Relaxed surfaces of C16H17O2N (P21)

Miller indices refer to the conventional cell with roughly a = 9.6 Å, b = 7.0 Å, c = 10.1 Å, beta = 111.6°. A slab's termination, or an adsorbate's site, needn't be the most stable one. Unless it was free, the lattice is the bulk crystal's, which may come from another functional.

A (010) slab (64 C, 68 H, 4 N and 8 O atoms), relaxed in r2SCAN+D4 with the first 66 atoms held:
144
Lattice="9.4773 0 0 -3.6247 9.4043 0 0 0 27.6104" pbc="T T F"
H 5.502 3.239 11.347
H -2.529 7.367 11.277
H 6.714 0.77 11.556
C 5.932 7.145 11.567
H 3.206 4.004 11.744
N 5.148 8.377 11.679
C 1.431 0.192 11.809
C 9.399 0.189 11.844
C 2.795 9.168 11.805
H 1.76 1.217 11.95
C 3.759 8.163 11.893
H 4.35 0.256 11.974
O 8.778 1.232 12.027
C 4.418 5.755 12.099
C 1.46 8.87 12.053
C 3.365 6.834 12.186
C 5.164 3.369 12.376
C 3.991 4.343 12.427
C 2.026 6.575 12.439
C 1.07 7.585 12.389
H 0.034 7.349 12.595
H -1.782 8.979 12.61
H 4.836 2.39 12.729
H 1.717 5.562 12.669
C 5.701 6.268 12.82
C 6.782 5.234 12.998
O -1.524 5.574 12.999
H 7.206 3.16 13.108
C 6.347 3.82 13.236
H 1.27 3.003 13.315
H 3.557 4.328 13.433
H 5.589 6.79 13.776
H -0.012 4.118 13.874
C 0.68 3.329 14.17
H 7.652 0.18 14.265
H 6.06 3.781 14.295
H 8.381 2.037 14.68
H 0.351 6.166 14.75
C -0.08 2.259 14.969
H -0.861 8.635 14.958
N 0.704 1.027 15.082
H 2.647 5.401 15.147
C 3.057 0.236 15.208
C -3.547 9.216 15.247
C 4.422 9.213 15.211
C 2.094 1.242 15.295
O -2.925 8.172 15.43
H 4.093 8.187 15.352
H 1.503 9.148 15.377
C 4.393 0.534 15.455
C 1.434 3.649 15.501
C 2.487 2.57 15.588
C 4.783 1.819 15.792
C 3.826 2.83 15.842
C 1.862 5.061 15.83
C 0.689 6.035 15.779
H 7.634 0.425 16.012
H 5.819 2.055 15.998
H 4.136 3.842 16.071
H 1.017 7.015 16.131
C 0.151 3.136 16.223
O 7.377 3.83 16.402
C -0.93 4.171 16.401
H -1.353 6.245 16.51
C -0.495 5.585 16.639
H 2.295 5.077 16.835
H 1.154 2.948 6.492
H -0.119 4.053 7.1
H 7.745 0.1 7.397
C 0.601 3.281 7.37
H 0.252 6.163 7.903
H 8.353 1.976 8.042
C -0.092 2.22 8.249
H 2.576 5.404 8.152
N 0.723 1.007 8.346
H -0.819 8.644 8.296
C 4.48 9.104 8.345
H 4.202 8.057 8.418
C 3.093 0.261 8.472
C 2.114 1.255 8.52
C -3.491 9.168 8.469
C 1.419 3.657 8.647
H 1.546 9.213 8.645
C 4.427 0.595 8.668
C 2.496 2.602 8.727
O -2.847 8.148 8.677
C 4.809 1.905 8.903
C 3.838 2.901 8.918
C 1.844 5.085 8.9
C 0.656 6.044 8.912
H 7.615 0.251 9.15
H 5.845 2.17 9.072
H 4.139 3.928 9.077
H 0.991 7.031 9.233
C 0.188 3.145 9.454
O 7.407 3.829 9.646
C -0.902 4.172 9.64
H -1.331 6.244 9.788
H 2.345 5.136 9.872
C -0.463 5.588 9.856
H 4.583 6.399 9.913
H 0.36 2.664 10.422
H 5.863 5.286 10.473
C 5.172 6.075 10.769
H -0.095 5.632 10.889
H -1.799 9.222 10.864
H 4.603 6.37 16.756
H 0.26 2.613 17.178
H 5.888 5.267 17.328
C 5.192 6.055 17.615
H -0.208 5.624 17.697
H -1.771 9.252 17.709
H -2.52 7.364 18.113
H 5.586 3.257 18.271
H 6.705 0.747 18.354
C 5.942 7.141 18.404
N 5.147 8.367 18.49
C 1.421 0.205 18.645
C 9.386 0.191 18.617
H 3.245 3.983 18.584
C 2.79 9.148 18.613
O 8.758 1.238 18.714
C 3.759 8.148 18.708
H 4.341 0.223 18.764
H 1.728 1.234 18.807
C 4.431 5.748 18.945
C 1.456 8.843 18.862
C 3.371 6.821 19.017
C 1.072 7.561 19.216
C 5.192 3.373 19.283
C 4.007 4.336 19.286
C 2.034 6.556 19.279
H 0.039 7.318 19.426
H -1.812 8.984 19.45
H 1.727 5.548 19.528
H 4.866 2.383 19.604
C 5.713 6.277 19.666
O -1.512 5.527 19.76
C 6.791 5.231 19.862
H 7.176 3.167 20.185
C 6.323 3.845 20.207
H 3.542 4.336 20.278
H 5.566 6.808 20.612
H 5.942 3.886 21.236

A (100) slab (64 C, 68 H, 4 N and 8 O atoms), relaxed in r2SCAN+D4:
144
Lattice="6.8052 0 0 0 10.0786 0 0 0 34.2005" pbc="T T F"
H 4.292 9.975 6.495
H 4.29 2.173 7.449
C 4.06 0.044 7.542
H 3.689 8.049 7.932
C 4.066 1.325 8.084
H 3.266 4.099 8.274
C 3.732 9.047 8.35
H 4.96 3.993 8.736
C 3.943 4.095 9.133
H 4.129 6.237 9.249
C 3.775 1.541 9.423
C 3.446 9.227 9.699
C 3.823 5.413 9.894
C 3.647 2.915 10.029
H 2.782 5.598 10.166
C 3.492 0.429 10.252
H 3.199 8.384 10.322
H 1.471 2.323 10.378
H 0.165 0.444 10.584
C 2.308 2.852 10.829
H 5.747 5.431 10.883
H 5.83 9.242 11.019
H 0.757 8.943 11.133
H 1.983 3.826 11.194
C 4.684 5.442 11.161
C 6.788 9.7 11.267
C 4.355 2.902 11.416
H 5.319 2.389 11.506
N 3.251 0.71 11.625
H 4.51 6.351 11.738
C 3.109 2.137 11.926
C 4.502 4.255 12.063
O 1.071 5.719 12.094
H 6.189 7.767 12.395
O 3.567 8.672 12.428
C 3.394 9.869 12.641
C 6.801 0.179 12.669
O 0.179 1.378 12.865
H 2.803 2.279 12.952
O 4.524 4.345 13.278
C 1.102 5.832 13.307
C 6.49 7.929 13.418
H 1.232 3.748 13.673
N 6.613 9.361 13.698
H 1.897 7.715 13.845
C 0.94 7.191 13.939
C 3.348 0.319 14.054
H 4.139 1.05 14.227
C 1.36 4.678 14.228
H 5.396 6.228 14.168
H 2.394 0.794 14.288
H 2.42 4.755 14.502
C 5.699 7.213 14.523
H 3.495 9.554 14.723
H 6.49 1.705 14.962
H 4.85 7.733 14.963
C 0.025 9.667 15.069
H 6.284 4.445 15.242
C 0.232 7.185 15.329
H 4.132 3.224 15.366
C 0.51 4.69 15.501
C 6.742 0.875 15.601
C 0.323 8.572 15.917
H 0.868 3.898 16.161
C 0.566 6.024 16.238
H 4.212 5.5 16.286
C 3.927 3.381 16.417
H 1.574 6.167 16.641
H 3.508 1.323 16.848
C 3.98 4.67 16.941
C 0.185 1.083 16.954
H 6.694 5.994 17.097
H 3.291 7.493 17.103
C 3.588 2.326 17.247
C 0.577 8.817 17.259
H 0.105 2.086 17.353
H 4.977 7.32 17.559
C 0.524 0.028 17.783
H 0.809 7.987 17.915
C 3.969 7.463 17.962
H 4.271 9.59 18.04
C 3.726 4.915 18.283
C 3.339 2.533 18.599
C 3.913 8.797 18.699
H 0.73 0.184 18.835
C 3.635 6.303 18.872
H 2.881 9.042 18.958
C 3.428 3.82 19.131
H 3.087 1.704 19.238
H 1.448 5.754 19.237
H 0.092 3.933 19.477
C 2.296 6.274 19.678
H 5.823 8.732 19.698
H 5.797 2.614 19.912
H 0.736 2.358 19.974
H 1.994 7.259 20.032
C 4.763 8.809 19.973
C 6.75 3.09 20.146
C 4.343 6.296 20.261
H 5.3 5.772 20.355
N 3.211 4.126 20.502
H 4.635 9.739 20.527
C 3.088 5.558 20.782
C 4.505 7.655 20.894
O 1.121 9.142 20.923
H 6.206 1.13 21.249
O 3.582 2.031 21.336
C 3.398 3.229 21.531
C 6.797 3.618 21.559
O 0.165 4.815 21.773
H 2.786 5.72 21.806
O 4.474 7.768 22.107
C 1.099 9.232 22.138
C 6.512 1.271 22.274
H 1.107 7.136 22.462
N 6.654 2.698 22.576
H 1.916 1.019 22.695
C 0.953 0.506 22.785
C 3.385 3.787 22.933
C 1.281 8.045 23.04
H 5.386 9.661 23.006
H 4.16 4.544 23.067
H 2.427 4.245 23.181
H 2.345 8.056 23.317
C 5.71 0.556 23.371
H 3.568 2.964 23.617
H 4.873 1.086 23.823
C 0.09 2.98 23.948
H 6.602 5.103 23.879
H 6.184 7.889 24.034
C 0.244 0.493 24.171
C 0.42 8.074 24.307
C 0.044 4.26 24.501
C 0.373 1.868 24.777
H 0.727 7.25 24.952
C 0.54 9.392 25.068
H 1.557 9.494 25.465
C 0.329 4.44 25.851
H 6.668 9.388 25.927
C 0.663 2.083 26.117
H 0.287 5.438 26.268
C 0.658 3.364 26.658
H 0.887 1.236 26.751
H 0.89 3.512 27.705

A (011) slab (64 C, 68 H, 4 N and 8 O atoms), relaxed in r2SCAN+D4 with the first 56 atoms held:
144
Lattice="9.4773 0 0 -3.6247 11.6082 0 0 0 25.076" pbc="T T F"
C 5.085 1.449 10.383
C 6.42 1.836 10.357
C -0.078 2.157 10.638
C 1.431 2.18 10.611
H 5.589 10.362 10.56
H 6.714 2.797 10.744
H 4.136 6.628 10.691
H 4.35 2.135 10.783
H 1.843 1.211 10.898
H 0.264 4.984 10.868
H 2.647 8.432 10.856
O 7.377 6.424 10.952
H 0.351 9.285 10.982
C -0.93 6.701 11.15
C 1.862 7.757 11.21
H 1.76 2.928 11.326
O -0.699 2.894 11.398
C 0.689 8.576 11.74
H 5.502 4.919 12.023
H 2.295 7.18 12.033
C -0.495 7.707 12.172
H 5.864 7.091 12.514
H -1.353 8.317 12.455
H 7.652 0.731 12.594
H 4.836 3.421 12.645
H 1.017 9.163 12.599
H -0.861 11.163 12.599
H 4.583 8.322 12.715
O -2.925 10.512 12.71
H 4.093 10.569 12.656
H 3.206 5.306 12.793
C 5.164 4.421 12.933
H -0.208 7.117 13.053
C 4.422 11.483 13.143
C 5.172 7.557 13.217
H 1.503 11.333 13.239
C -3.547 11.464 13.173
C 3.057 0.223 13.39
H 7.206 3.823 13.403
H 1.27 3.575 13.479
C 3.991 5.181 13.546
C 4.393 0.32 13.766
N 0.704 0.938 13.752
C 6.347 4.282 13.894
H 8.381 1.992 14.018
C 2.094 0.987 14.051
C 4.418 6.517 14.107
H 4.01 11.513 14.153
C -0.08 2.002 14.383
C 0.68 3.337 14.363
H 3.557 4.579 14.351
H -2.529 8.305 14.386
C 6.782 5.567 14.53
H 1.717 6.027 14.456
C 5.932 7.955 14.491
H -0.012 4.149 14.586
H 5.521 8.883 6.523
H 7.738 2.975 7.043
H 7.696 4.745 6.991
H 5.886 11.074 7.011
H 2.748 3.487 7.142
H 4.796 7.407 7.13
H 8.234 0.702 7.18
O 0.695 2.857 7.247
H 3.216 9.36 7.227
C 5.141 8.4 7.426
C 8.051 3.88 7.553
C 0.081 3.831 7.658
C 5.187 11.55 7.699
H 5.107 3.61 7.823
C 3.049 4.169 7.919
H 1.278 7.548 7.961
H -2.346 7.709 8.014
C 3.973 9.196 8
N 0.705 4.916 8.244
C 4.381 4.249 8.309
C 6.28 8.241 8.44
H 7.586 3.91 8.54
H -1.101 5.958 8.525
C 2.091 4.957 8.557
C 4.42 10.517 8.582
C 0.682 7.319 8.845
H 3.496 8.601 8.785
H 1.104 0.685 8.874
C -0.078 5.981 8.874
H 1.705 10.051 8.875
C 0.088 0.336 8.979
C -2.715 9.539 9.018
H -0.005 8.137 9.065
O -1.535 9.804 9.159
C 4.776 5.114 9.315
H 5.921 7.647 9.288
C 2.021 10.992 9.307
C 3.363 11.342 9.276
C 5.699 10.5 9.479
H 1.824 2.431 9.625
H 5.809 5.176 9.632
C 2.486 5.872 9.562
C 7.384 0.974 9.831
N 8.775 1.27 9.788
C 4.69 0.225 9.87
C 3.825 5.93 9.923
H 0.028 11.526 9.877
C 1.435 6.803 10.115
C 0.153 5.966 10.401
H 6.063 3.63 14.729
O -1.525 5.847 14.73
C 4.783 1.155 14.799
C 3.366 7.34 14.813
C 2.028 6.977 14.871
C 5.7 6.511 14.993
H 5.817 1.22 15.112
C 2.489 1.889 15.068
H -1.75 10.044 15.168
N 5.15 8.89 15.297
C 3.827 1.943 15.433
C 1.075 7.815 15.444
C 3.763 8.583 15.364
H 0.04 7.501 15.472
C 1.436 2.815 15.629
C 0.148 1.974 15.91
C 2.805 9.432 15.918
C 1.471 9.041 15.952
H 5.565 6.378 16.072
C -2.186 9.786 16.135
C 5.78 9.811 16.108
H 4.14 2.618 16.219
H 3.103 10.381 16.327
H 0.272 0.993 16.38
O 7.388 2.616 16.417
H 2.619 4.469 16.356
H -1.807 8.802 16.418
H 0.742 9.72 16.378
H 0.266 5.198 16.589
C 8.568 2.711 16.691
C 1.875 3.759 16.728
O 5.164 10.615 16.795
H -1.867 10.518 16.871
C 0.696 4.519 17.328
H 2.363 3.177 17.518
C -0.397 3.558 17.823
H 1.039 5.139 18.157
H -1.235 4.085 18.279
H 0.034 2.884 18.573

A (110) slab (64 C, 68 H, 4 N and 8 O atoms), relaxed in r2SCAN+D4 with the first 50 atoms held:
144
Lattice="10.0786 0 0 3.4084 11.1585 0 0 0 24.5475" pbc="T T F"
N 9.374 2.779 10.227
C 7.942 2.481 10.314
H 2.344 0.229 10.541
C 4.912 8.786 10.537
H 7.784 1.49 10.711
H 7.496 7.592 10.899
C 7.461 8.685 10.919
C 10.283 2.07 10.981
O 1.401 2.343 11.001
C 7.207 3.667 10.983
C 4.69 4.141 11.144
C 12.406 7.876 11.069
H 9.588 8.937 11.106
H 9.254 0.169 11.205
H 5.322 0.036 11.345
H 11.404 7.51 11.252
H 3.765 3.615 11.386
C 5.853 3.271 11.513
C 4.673 7.876 11.557
C 9.743 0.931 11.812
H 7.735 4.184 11.791
H 4.757 5.01 11.811
C 3.385 7.426 11.84
H 10.904 4.841 11.903
H 7.32 8.974 11.966
H 5.506 7.499 12.137
H 0.503 0.482 12.336
O 5.749 2.308 12.255
H 9.019 1.291 12.546
H 9.576 5.854 12.496
H 3.233 6.718 12.644
C 10.414 5.232 12.796
H 2.295 4.025 13.054
H 6.845 0.404 13.21
H 11.138 5.849 13.332
H 2.346 1.168 13.531
H 3.846 2.139 13.489
H 7.733 6.833 13.465
H 5.991 9.651 13.607
H 12.162 10.014 13.618
C 9.875 4.137 13.683
C 10.102 10.603 13.688
H 7.981 10.872 13.834
C 2.861 2.033 13.944
C 2.137 3.387 13.911
C 11.16 9.743 13.925
O 8.678 4.087 13.953
C 8.814 10.215 14.05
N 10.784 3.227 14.176
O 4.329 5.307 14.24
H 0.733 0.612 6.45
H 9.531 1.665 7.074
C 10.377 1.045 7.352
H 5.705 11.051 7.671
H 1.06 1.67 7.821
H 10.242 7.387 7.76
H 7.723 2.679 8.07
H 5.766 8.172 8.133
H 7.262 9.158 8.106
H 5.993 5.457 8.188
H 2.074 5.889 8.242
C 10.082 6.44 8.26
C 13.269 11.143 8.297
H 7.956 6.685 8.39
C 11.15 5.601 8.531
C 6.272 9.043 8.548
C 5.542 10.4 8.518
C 8.798 6.046 8.622
O 12.088 11.115 8.614
O 4.325 1.148 8.828
N 4.11 10.229 8.777
H 6.23 2.388 9.001
C 7.214 2.856 9.015
H 4.442 3.764 9.04
C 10.956 4.383 9.174
C 8.568 4.838 9.265
C 6.021 5.225 9.257
H 1.714 3.739 9.383
H 9.039 8.822 9.452
H 11.78 9.142 9.455
C 4.226 0.196 9.58
C 9.67 3.999 9.56
C 7.186 4.314 9.565
H 3.896 5.349 9.566
C 4.69 4.61 9.685
H 6.159 6.176 9.783
C 3.815 9.275 9.789
C 6.279 10.74 9.834
H 9.723 11.145 9.891
C 12.61 8.794 10.045
C 6.297 9.205 10.105
C 8.797 10.776 10.333
C 8.792 9.247 10.427
H 6.23 6.542 14.39
C 7.215 7.01 14.405
H 4.436 7.942 14.481
C 10.96 8.521 14.556
C 8.576 8.994 14.665
C 6.03 9.396 14.672
H 5.596 1.824 14.819
H 8.37 2.122 14.845
H 11.792 7.867 14.751
C 9.675 8.145 14.948
C 4.227 4.345 14.982
C 7.191 8.47 14.961
H 3.905 9.537 14.985
C 4.696 8.795 15.11
C 10.485 2.271 15.184
C 2.873 3.733 15.227
H 6.185 10.338 15.208
H 6.315 4.128 15.267
C 9.202 1.786 15.441
C 2.889 2.2 15.501
N 9.375 6.923 15.607
C 5.394 3.764 15.724
C 7.945 6.628 15.703
C 5.379 2.236 15.806
C 1.504 1.79 15.938
H 2.346 4.384 15.931
H 7.786 5.636 16.097
H 4.082 0.595 16.318
C 4.051 1.688 16.321
C 10.291 6.202 16.346
O 11.493 6.433 16.31
C 7.209 7.809 16.375
C 8.999 0.88 16.477
H 6.188 1.912 16.461
H 9.299 4.297 16.636
C 4.711 8.345 16.577
H 8.002 0.496 16.651
H 5.339 4.191 16.734
C 5.842 7.411 16.895
H 3.769 7.881 16.868
C 1.263 0.908 16.982
C 9.749 5.099 17.224
H 7.745 8.341 17.168
H 4.861 9.232 17.206
C 10.055 0.46 17.267
H 3.909 1.999 17.363
H 2.097 0.556 17.575
O 5.708 6.403 17.559
H 10.586 4.695 17.786
H 8.989 5.464 17.916
H 13.295 10.93 18.085

A (101) slab (64 C, 68 H, 4 N and 8 O atoms), relaxed in r2SCAN+D4:
144
Lattice="6.8052 0 0 0 16.1277 0 0 0 28.103" pbc="T T F"
H 4.704 15.974 6.964
H 6.002 14.884 7.493
H 4.378 10.738 7.605
C 5.174 15.511 7.825
H 3.311 8.522 8.09
H 4.446 14.866 8.321
O 5.353 1.665 8.449
H 4.28 6.39 8.502
H 5.031 8.536 8.452
C 4.097 10.466 8.624
C 5.63 0.511 8.729
C 4.063 8.945 8.763
H 3.104 10.888 8.798
H 4.266 3.981 9.068
H 6.103 10.73 9.393
C 4.091 6.081 9.521
H 5.123 12.187 9.513
H 6.197 14.228 9.471
H 6.662 2.869 9.64
C 5.093 11.102 9.604
C 4.073 4.724 9.831
N 6.359 0.164 9.855
O 1.244 12.431 10.143
C 3.784 8.523 10.187
C 6.43 14.895 10.289
C 3.862 7.047 10.492
C 0.076 2.47 10.614
H 2.209 10.024 10.643
H 1.837 15.121 10.699
C 6.765 1.101 10.848
H 1.613 8.353 10.867
C 2.486 9.002 10.908
C 4.785 10.744 11.031
C 0.934 14.607 11.049
C 3.795 4.334 11.13
C 1.239 13.123 11.144
C 4.559 9.283 11.31
H 3.751 3.282 11.379
H 0.535 4.379 11.442
C 0.456 3.32 11.646
C 5.697 14.732 11.64
H 5.512 8.866 11.652
C 3.615 6.637 11.824
H 5.482 13.682 11.835
H 4.809 15.345 11.798
O 4.736 11.567 11.927
C 0.285 0.578 12.121
C 3.564 5.275 12.127
H 0.277 6.933 12.084
C 3.322 9.017 12.199
C 0.224 15.209 12.302
H 1.573 11.505 12.471
C 1.591 12.594 12.503
H 2.633 12.893 12.681
N 3.42 7.675 12.781
C 0.735 2.826 12.909
H 3.069 9.744 12.956
C 0.663 1.454 13.13
H 3.356 4.959 13.135
C 0.144 6.632 13.119
H 6.012 6.082 13.208
H 0.957 5.958 13.396
O 0.318 8.983 13.437
H 4.531 2.613 13.517
H 6.52 12.711 13.552
C 0.716 13.135 13.638
C 0.651 14.659 13.643
H 3.377 0.404 13.669
H 1.014 3.487 13.721
H 1.642 15.054 13.889
C 0.164 7.884 13.962
H 4.307 14.34 13.994
H 0.904 1.058 14.109
C 3.566 7.515 14.141
H 5.045 0.345 14.214
H 4.417 11.912 14.382
H 6.779 14.995 14.434
C 4.054 0.74 14.46
C 4.119 2.263 14.465
H 3.117 2.687 14.551
H 1.128 12.786 14.586
O 3.72 6.415 14.666
H 4.36 9.441 14.707
H 2.609 9.317 14.895
C 3.547 8.767 14.984
H 6.758 10.44 14.968
C 4.066 13.945 14.973
H 6.471 5.655 15.147
C 4.138 12.573 15.194
N 0.018 7.723 15.322
H 6.035 2.505 15.422
C 4.993 2.804 15.6
H 4.976 3.894 15.632
C 3.627 0.19 15.801
C 6.725 6.382 15.904
H 3.68 8.466 16.019
C 0.161 10.123 15.976
C 3.688 14.82 15.982
O 1.333 3.831 16.176
H 1.407 0.054 16.305
H 2.08 1.717 16.268
C 0.213 8.761 16.279
C 2.295 0.667 16.463
H 2.109 6.532 16.451
C 3.859 12.079 16.457
H 3.937 11.019 16.661
H 0.348 12.117 16.724
C 1.156 6.115 16.793
C 4.641 2.275 16.959
C 0.392 11.064 16.973
C 4.337 0.791 17.054
C 1.382 4.655 17.072
C 5.888 6.396 17.196
H 5.016 7.045 17.236
C 3.362 14.298 17.255
H 5.239 0.278 17.404
H 5.611 5.375 17.46
C 3.479 12.928 17.489
C 0.46 8.352 17.611
C 3.028 0.504 17.814
C 0.381 6.875 17.916
O 4.647 2.967 17.96
N 2.956 15.235 18.248
C 0.67 10.674 18.272
C 1.69 4.297 18.499
H 3.259 12.53 18.463
H 2.794 1.17 18.632
H 1.72 3.212 18.59
C 0.688 9.318 18.582
H 2.7 4.669 18.71
H 0.863 11.418 19.035
H 6.507 4.511 19.305
C 0.66 6.453 19.34
C 2.228 14.887 19.374
C 0.694 4.933 19.479
H 0.877 9.009 19.601
H 1.628 6.863 19.651
O 1.95 13.734 19.654
H 1.043 0.532 19.782
H 6.714 6.876 20.013
C 1.772 16.015 20.278
H 0.976 4.66 20.498
H 2.599 0.515 20.61
H 1.301 15.552 21.139

A (001) slab (64 C, 68 H, 4 N and 8 O atoms), relaxed in r2SCAN+D4:
144
Lattice="6.8052 0 0 0 9.4773 0 0 0 34.2923" pbc="T T F"
H 0.168 7.71 6.406
O 0.396 0.661 6.473
H 6.758 2.702 6.91
H 0.363 5.062 7.443
C 6.801 8.007 7.436
C 0.119 0.038 7.478
H 5.814 7.66 7.747
C 0.131 2.999 7.929
H 0.735 7.524 8.079
C 0.367 4.332 8.243
N 6.713 0.655 8.708
C 0.138 2.037 8.939
C 0.606 4.726 9.549
H 6.317 8.318 9.69
H 0.799 5.762 9.797
C 6.568 9.343 9.926
H 4.274 4.737 10.126
C 0.352 2.432 10.282
H 1.945 0.256 10.365
H 4.874 1.199 10.619
C 0.588 3.77 10.561
C 0.978 0.104 10.857
H 4.821 7.069 10.884
C 5.716 0.606 10.975
H 2.923 5.467 10.97
C 3.935 5.083 11.104
C 0.221 1.373 11.35
O 1.188 7.328 11.536
H 0.758 4.076 11.586
H 5.884 5.862 11.603
C 4.848 6.222 11.57
H 3.222 3.155 11.742
H 5.397 9.389 11.753
C 1.138 8.494 11.891
H 4.921 3.445 12.075
C 3.932 3.914 12.084
C 0.495 1.79 12.778
H 1.499 2.225 12.831
C 4.525 6.705 12.95
H 1.991 5.809 13.015
H 6.606 2.572 13.098
O 4.448 7.886 13.243
H 4.146 1.652 13.311
C 1.296 8.913 13.32
H 2.35 9.204 13.414
C 3.608 4.358 13.493
C 0.411 0.611 13.742
H 6.185 0.266 13.829
C 2.282 5.122 13.809
C 4.336 5.642 14.001
H 1.142 8.046 13.963
H 1.424 4.537 14.137
C 3.924 1.968 14.323
H 5.292 5.524 14.522
C 3.687 3.311 14.578
H 0.72 0.935 14.737
C 3.085 5.885 14.874
H 2.798 6.903 15.089
H 4.063 9.455 15.105
C 3.868 1.017 15.338
C 3.401 3.714 15.905
H 0.05 4.123 15.947
O 0.119 6.581 15.918
N 3.194 5.106 16.112
H 6.47 8.648 16.372
C 3.543 1.417 16.622
H 4.121 7.657 16.706
H 0.06 1.541 16.875
C 3.31 2.756 16.915
H 2.372 7.644 16.941
C 6.718 4.457 16.972
C 6.752 5.966 16.967
C 3.349 5.739 17.325
C 3.316 7.249 17.32
H 3.463 0.686 17.417
H 5.775 4.061 17.351
C 6.713 8.949 17.377
H 0.718 4.048 17.586
C 0.14 0.811 17.67
H 3.068 3.057 17.92
N 6.597 6.599 18.181
H 3.452 7.582 18.345
O 3.522 5.124 18.374
C 6.803 7.991 18.387
C 0.465 1.211 18.954
H 0.66 2.25 19.187
H 6.201 4.802 19.203
C 6.488 5.821 19.418
H 4.123 1.293 19.555
C 0.285 8.394 19.715
H 1.89 6.181 19.77
C 0.522 0.26 19.969
H 4.827 7.168 20.155
H 4.545 3.659 20.329
C 0.934 6.063 20.291
H 2.782 1.962 20.463
C 5.685 6.583 20.484
C 3.814 1.617 20.55
C 0.206 7.347 20.8
H 5.753 2.501 20.878
H 0.744 0.575 20.981
C 4.698 2.792 20.972
O 1.046 3.819 21.05
H 3.204 9.133 21.194
C 1.122 5 21.343
H 5.394 5.896 21.278
H 4.901 0.003 21.461
C 3.898 0.438 21.515
C 0.529 7.791 22.209
H 1.518 8.26 22.218
C 4.54 3.211 22.402
H 1.994 2.316 22.54
H 6.625 8.55 22.55
C 1.446 5.483 22.722
H 2.481 5.843 22.689
H 4.16 7.629 22.706
O 4.59 4.377 22.756
C 3.624 0.855 22.942
C 0.532 6.622 23.188
C 2.314 1.622 23.317
H 6.326 6.238 23.322
C 4.381 2.124 23.435
H 1.419 4.637 23.408
H 1.471 1.028 23.674
C 3.99 7.935 23.732
H 5.348 1.972 23.927
C 3.755 9.273 24.011
H 0.871 6.968 24.167
C 3.165 2.362 24.367
H 4.202 5.944 24.495
H 2.914 3.387 24.602
C 4.009 6.979 24.743
C 3.541 0.191 25.353
N 3.31 1.573 25.584
C 3.77 7.373 26.049
H 4.137 4.181 26.214
C 3.533 8.706 26.364
H 2.412 4.045 26.545
C 3.522 2.19 26.814
H 3.766 6.643 26.849
C 3.398 3.698 26.856
H 3.355 9.003 27.382
O 3.798 1.567 27.819
H 3.571 3.995 27.886

A (10-1) slab (64 C, 68 H, 4 N and 8 O atoms), relaxed in r2SCAN+D4:
144
Lattice="6.8052 0 0 0 11.0767 0 0 0 30.044" pbc="T T F"
H 3.74 2.428 6.545
H 1.818 6.483 6.651
O 0.933 8.825 7.078
H 4.362 4.743 7.178
C 3.758 2.724 7.586
C 1.693 6.642 7.721
C 4.105 4.017 7.939
H 6.581 5.658 7.874
C 1.17 8.032 7.963
H 1.141 4.601 8.158
H 2.674 6.563 8.201
H 3.176 0.778 8.274
C 0.755 5.603 8.356
C 3.431 1.784 8.558
H 5.447 7.555 8.699
H 6.16 9.908 8.899
H 0.734 0.563 9.128
H 5.803 0.823 9.26
C 4.09 4.385 9.282
C 0.939 8.37 9.416
H 4.33 5.403 9.563
C 5.699 7.862 9.715
C 6.465 9.196 9.652
C 6.747 0.903 9.798
H 1.876 8.766 9.82
O 3.523 10.377 9.804
C 3.459 2.141 9.907
C 0.622 5.81 9.862
H 0.114 1.945 10.053
C 0.231 7.228 10.22
C 3.763 3.474 10.275
H 6.71 5.093 10.274
H 1.587 5.585 10.325
H 4.823 7.801 10.358
C 3.338 10.946 10.875
N 3.193 1.238 10.971
N 6.539 9.829 10.974
C 6.734 0.113 11.081
H 1.439 3.236 11.463
H 3.308 5.981 11.593
C 3.625 3.848 11.73
C 0.267 7.589 11.686
H 4.983 5.495 11.793
H 3.434 9.113 11.91
C 6.746 8.918 12.045
C 3.96 5.272 12.113
O 0.1 0.67 12.163
H 5.268 2.332 12.233
C 2.272 3.198 12.163
C 3.276 10.158 12.16
C 3.051 1.88 12.279
H 0.768 5.646 12.43
C 4.309 2.733 12.578
C 0.516 6.666 12.693
H 2.312 10.262 12.662
H 4.054 10.478 12.855
H 2.728 1.164 13.019
H 1.948 3.514 13.154
C 6.629 9.264 13.392
C 3.851 5.493 13.618
H 6.359 10.27 13.668
H 2.808 5.437 13.933
H 4.202 6.497 13.863
C 4.451 3.05 14.043
C 0.436 7.021 14.037
H 5.739 4.663 14.245
C 4.671 4.483 14.424
C 0.072 8.313 14.376
H 1.096 1.477 14.548
H 3.374 8.549 14.628
H 0.642 6.278 14.797
O 4.445 2.144 14.86
O 1.043 3.925 15.184
H 4.045 10.868 15.247
H 6.776 8.597 15.416
H 4.498 4.593 15.496
C 1.268 1.586 15.62
C 3.474 8.833 15.668
H 2.337 1.406 15.799
C 1.048 3.019 16.001
C 3.839 10.125 16.007
H 6.21 0.632 16.111
H 0.799 10.649 16.181
C 0.448 0.577 16.426
H 2.957 6.876 16.376
C 3.226 7.882 16.652
H 5.35 2.555 16.89
H 6.131 4.906 17.025
H 0.651 6.668 17.189
H 5.715 6.884 17.382
C 3.919 10.48 17.351
C 0.906 3.336 17.466
H 4.17 0.423 17.614
H 1.866 3.737 17.811
C 6.454 4.189 17.765
C 0.557 0.797 17.931
C 5.674 2.871 17.882
O 3.502 5.4 17.882
C 6.678 6.988 17.884
C 3.343 8.228 17.999
H 0.031 8.033 18.134
H 1.58 0.574 18.251
C 0.223 2.221 18.314
C 3.669 9.557 18.358
H 6.711 0.088 18.451
H 4.841 2.833 18.582
C 3.332 5.956 18.963
N 6.596 4.831 19.073
N 3.136 7.317 19.07
C 6.741 6.2 19.169
H 4.99 0.485 19.719
H 1.42 9.345 19.686
H 3.308 0.976 19.77
C 0.36 2.595 19.769
C 3.633 9.918 19.824
H 3.517 4.124 19.991
C 0.057 3.928 20.137
C 4.024 0.259 20.182
C 3.345 5.166 20.246
O 0.121 6.768 20.24
H 5.279 8.38 20.224
C 2.296 9.284 20.329
C 3.062 7.95 20.392
H 0.927 0.666 20.481
C 4.342 8.776 20.628
C 0.687 1.684 20.762
H 2.4 5.246 20.784
H 4.137 5.507 20.916
H 2.758 7.238 21.145
H 2.045 9.591 21.345
C 0.028 4.285 21.486
C 4.158 0.467 21.688
H 6.579 5.291 21.77
H 6.077 10.583 21.843
H 4.544 1.468 21.886
C 0.702 2.052 22.105
C 4.573 9.114 22.081
H 3.179 0.411 22.17
C 5.095 10.504 22.323
C 0.356 3.345 22.458
H 0.96 1.326 22.866
O 4.336 8.321 22.966
H 5.22 10.663 23.394
H 0.338 3.641 23.499
